Orthorhombic HfTi2Rh3Ni2B from first principles

HfTi2Rh3Ni2B was built from Hf3Rh3Ni2B (P-62m; itself a constructed crystal) by replacing 66.7% of the Hf by Ti in an ordered pattern.

Structure relaxed by r2SCAN in a DFT program. Relaxed separately: PBEsol and the machine-learned potential MACE-MPA-0.

Computing times, on virtual CPUs of a shared Intel Xeon server
Method | k-points | One run
r2SCAN | 5×5×10 | 3 min on 1 CPU
PBEsol | 5×5×10 | 2.1 min on 1 CPU
MACE-MPA-0 | n/a | under 1 s on 1 CPU
One run is the wall time to compute the 9-atom cell from scratch, at fixed geometry with those k-points, plus any analysis of its bands, orbitals and charges, which differs between methods.

The properties listed below are for a state with no moment on Ni. The density of states is a broadened average over interpolated bands, and can be 20% or more from the value at the Fermi level itself.

The crystal is orthorhombic (Amm2). Its primitive cell in POSCAR format:
HfTi2Rh3Ni2B
1.0
6.7946 0.0061 0
-3.392 5.8751 0
0 0 2.9637
B Ni Rh Ti Hf
1 2 3 2 1
Direct
0 0.9987 0
0.344 0.6747 0.5
0.656 0.3307 0.5
0.7617 0.9965 0.5
0.2383 0.2348 0.5
0 0.7638 0.5
0.3995 0.9992 0
0.6005 0.5998 0
0 0.4018 0

Formation energy (eV/atom): r2SCAN gives −0.763, PBEsol gives −0.747, MACE-MPA-0 gives −0.695
Volume per atom (Å³): r2SCAN gives 13.15, PBEsol gives 12.95, MACE-MPA-0 gives 13.45
Bulk modulus (GPa): PBEsol gives 224, MACE-MPA-0 gives 187
Density of states within 0.4 eV of E_F (states/eV per atom): r2SCAN gives 0.43, PBEsol gives 0.49
Shear modulus (GPa): PBEsol gives 107, MACE-MPA-0 gives 70
Debye temperature from elasticity (K): PBEsol gives 461, MACE-MPA-0 gives 376

It has no band gap in r2SCAN.

At 0 K, r2SCAN finds no imaginary vibration at the zone centre, though MACE-MPA-0 finds it unstable, with imaginary vibration in a supercell of 18 atoms (down to 71i cm⁻¹). Its r2SCAN energy of mixing from Hf3Rh3Ni2B and Ti3Rh3Ni2B in the P-62m structure is +15 meV/atom.